Relaxed structures from a DFT study of a free-standing (010) film of 6 cation layers cut from antipolar orthorhombic (Pbca) Hf0.5Zr0.5O2; indexed on a 10.0 × 5.2 × 5.1 Å cell, Hf and Zr in alternate planes, with 2 H2O taken up on each face per 51 Å² cell

They can include metastable forms, forms that only their symmetry keeps from distorting, and reference structures, such as a clean host or a free molecule. Many lattices were held, and may come from another functional. Learned potentials proposed many of the starting structures, and made any amorphous part.

A film (8 H, 12 Hf, 52 O and 12 Zr atoms), relaxed in r2SCAN+rVV10:
84
Lattice="5.0634 0 0 0 10.0227 0 0 0 30.6" pbc="T T F"
H 0.694 4.145 7.015
H 3.339 5.839 7.241
H 4.203 0.914 7.257
H 1.646 8.892 7.282
O 4.898 0.334 7.594
O 2.63 5.284 7.585
O 0.163 4.493 7.738
O 2.321 9.463 7.681
O 2.433 2.368 7.874
O 0.205 7.481 7.902
Zr 3.578 3.674 8.816
Zr 3.976 8.72 8.769
Hf 1.359 1.062 8.906
Hf 1.169 6.078 8.932
O 4.748 2.169 9.537
O 2.899 7.166 9.496
O 2.604 9.872 10.144
O 2.44 4.794 10.188
O 4.98 4.849 10.156
O 0.084 9.776 10.174
O 2.122 2.27 10.597
O 0.481 7.231 10.658
Zr 3.858 1.16 11.231
Zr 3.752 6.178 11.24
Hf 1.204 3.849 11.61
Hf 1.332 8.858 11.609
O 4.448 2.922 12.109
O 3.168 7.947 12.095
O 0.078 0.234 12.672
O 2.466 5.244 12.678
O 2.587 0.26 12.824
O 5.019 5.268 12.829
O 1.88 2.89 13.347
O 0.668 7.91 13.36
Zr 3.766 3.858 13.875
Zr 3.839 8.872 13.874
Hf 1.275 1.157 14.238
Hf 1.268 6.17 14.239
O 4.441 2.104 14.698
O 3.169 7.116 14.694
O 0.004 4.789 15.325
O 2.538 9.801 15.324
O 2.518 4.792 15.417
O 0.025 9.802 15.416
O 1.894 2.135 15.996
O 0.652 7.143 16
Zr 3.811 1.166 16.491
Zr 3.796 6.177 16.49
Hf 1.232 3.873 16.852
Hf 1.312 8.884 16.852
O 4.418 2.927 17.33
O 3.191 7.939 17.329
O 0.077 0.263 17.916
O 2.468 5.275 17.916
O 2.592 0.23 18.067
O 5.015 5.241 18.068
O 1.893 2.906 18.598
O 0.653 7.918 18.599
Zr 3.741 3.826 19.119
Zr 3.867 8.838 19.118
Hf 1.32 1.154 19.486
Hf 1.226 6.165 19.486
O 4.588 2.176 20.02
O 3.022 7.187 20.02
O 5.01 4.748 20.563
O 2.448 4.857 20.61
O 2.6 9.76 20.562
O 0.097 9.867 20.61
O 2.159 2.174 21.187
O 0.388 7.185 21.187
Zr 3.889 1.092 21.813
Zr 3.721 6.103 21.813
Hf 1.133 3.749 21.952
Hf 1.414 8.76 21.951
O 4.885 2.483 22.793
O 2.726 7.497 22.793
O 2.352 0.302 23.133
O 2.731 4.455 23.085
O 0.194 5.313 23.135
O 4.879 9.465 23.085
H 4.176 8.904 23.447
H 3.434 3.895 23.451
H 1.698 0.847 23.584
H 0.848 5.859 23.585

A film (8 H, 12 Hf, 52 O and 12 Zr atoms), relaxed in r2SCAN+rVV10:
84
Lattice="5.0634 0 0 0 10.0227 0 0 0 30.6" pbc="T T F"
H 1.818 4.608 7.017
H 4.434 5.205 7.005
H 4.166 0.99 7.289
H 1.587 8.828 7.405
O 4.852 0.378 7.593
O 2.401 5.121 7.591
O 4.937 4.731 7.68
O 2.282 9.47 7.656
O 2.45 2.344 7.882
O 0.291 7.595 7.945
Zr 3.934 8.752 8.735
Hf 1.34 1.064 8.884
Zr 3.526 3.687 8.885
Hf 1.124 6.109 8.962
O 2.943 7.127 9.435
O 4.756 2.189 9.543
O 2.582 9.879 10.141
O 2.437 4.844 10.235
O 4.996 4.821 10.172
O 0.06 9.771 10.175
O 2.147 2.309 10.58
O 0.511 7.214 10.713
Zr 3.857 1.168 11.224
Zr 3.762 6.189 11.263
Hf 1.211 3.86 11.633
Hf 1.321 8.878 11.618
O 4.455 2.921 12.127
O 3.165 7.957 12.086
O 0.072 0.247 12.678
O 2.476 5.252 12.708
O 2.582 0.268 12.827
O 5.025 5.274 12.841
O 1.887 2.892 13.361
O 0.667 7.926 13.379
Zr 3.77 3.863 13.889
Zr 3.837 8.884 13.88
Hf 1.274 1.163 14.249
Hf 1.271 6.183 14.252
O 4.445 2.11 14.714
O 3.173 7.129 14.702
O 0.007 4.798 15.336
O 2.537 9.81 15.331
O 2.521 4.802 15.432
O 0.022 9.807 15.426
O 1.895 2.143 16.007
O 0.656 7.15 16.016
Zr 3.811 1.174 16.503
Zr 3.798 6.185 16.502
Hf 1.234 3.882 16.863
Hf 1.312 8.892 16.863
O 4.419 2.936 17.342
O 3.192 7.948 17.339
O 0.077 0.273 17.926
O 2.469 5.284 17.929
O 2.592 0.237 18.078
O 5.016 5.25 18.078
O 1.894 2.915 18.609
O 0.653 7.928 18.61
Zr 3.742 3.835 19.13
Zr 3.867 8.846 19.129
Hf 1.32 1.163 19.497
Hf 1.226 6.174 19.497
O 4.589 2.186 20.032
O 3.021 7.198 20.032
O 5.01 4.758 20.573
O 2.448 4.866 20.621
O 2.6 9.77 20.573
O 0.098 9.877 20.62
O 2.16 2.184 21.197
O 0.388 7.195 21.198
Zr 3.889 1.101 21.823
Zr 3.721 6.113 21.823
Hf 1.133 3.758 21.962
Hf 1.414 8.769 21.962
O 4.886 2.493 22.804
O 2.725 7.505 22.804
O 2.352 0.312 23.144
O 2.732 4.464 23.095
O 0.195 5.324 23.145
O 4.879 9.475 23.095
H 3.434 3.905 23.462
H 4.176 8.915 23.46
H 1.698 0.858 23.595
H 0.849 5.87 23.594

A film (8 H, 12 Hf, 52 O and 12 Zr atoms), relaxed in r2SCAN+rVV10:
84
Lattice="5.0634 0 0 0 10.0227 0 0 0 30.8" pbc="T T F"
H 0.681 4.138 7.02
H 4.203 0.902 7.276
H 3.342 5.82 7.259
H 1.648 8.867 7.304
O 4.9 0.32 7.61
O 2.631 5.264 7.6
O 2.323 9.442 7.698
O 0.165 4.474 7.76
O 2.447 2.343 7.884
O 0.208 7.465 7.914
Zr 3.576 3.655 8.836
Zr 3.981 8.704 8.784
Hf 1.364 1.046 8.918
Hf 1.17 6.062 8.945
O 2.901 7.152 9.51
O 4.759 2.157 9.555
O 2.441 4.784 10.203
O 4.981 4.836 10.171
O 0.088 9.763 10.188
O 2.608 9.86 10.159
O 2.136 2.265 10.601
O 0.482 7.22 10.669
Zr 3.864 1.148 11.243
Zr 3.755 6.167 11.254
Hf 1.208 3.837 11.623
Hf 1.335 8.845 11.623
O 4.455 2.908 12.125
O 3.172 7.936 12.108
O 0.081 0.221 12.687
O 2.469 5.232 12.692
O 2.59 0.249 12.838
O 5.023 5.257 12.84
O 1.886 2.875 13.355
O 0.671 7.899 13.374
Zr 3.772 3.847 13.887
Zr 3.842 8.862 13.887
Hf 1.28 1.146 14.251
Hf 1.272 6.158 14.252
O 4.45 2.096 14.718
O 3.176 7.104 14.7
O 0.01 4.776 15.334
O 2.538 9.785 15.338
O 2.524 4.781 15.427
O 0.025 9.793 15.437
O 1.91 2.123 15.997
O 0.657 7.139 16.015
Zr 3.813 1.153 16.505
Zr 3.802 6.173 16.499
Hf 1.242 3.858 16.861
Hf 1.31 8.88 16.872
O 3.186 7.932 17.338
O 4.443 2.895 17.365
O 0.075 0.265 17.948
O 2.476 5.26 17.923
O 5.028 5.23 18.046
O 2.595 0.22 18.086
O 1.931 2.868 18.584
O 0.643 7.919 18.626
Zr 3.742 3.827 19.116
Zr 3.854 8.838 19.139
Hf 1.339 1.135 19.528
Hf 1.222 6.168 19.483
O 3.034 7.159 19.998
O 4.751 2.307 20.181
O 4.969 4.833 20.51
O 2.428 4.802 20.584
O 2.579 9.73 20.586
O 0.072 9.872 20.632
O 2.25 2.178 21.166
O 0.419 7.132 21.271
Hf 1.003 3.665 21.816
Zr 3.645 6.09 21.798
Zr 3.884 1.059 21.898
Hf 1.378 8.755 22.009
O 2.797 7.573 22.79
O 5.031 2.307 22.873
O 2.426 4.594 23.067
O 4.967 5.055 23.13
O 4.818 9.4 23.12
O 2.282 0.341 23.155
H 4.107 8.761 23.334
H 1.609 0.96 23.475
H 4.389 4.523 23.694
H 1.94 5.026 23.78
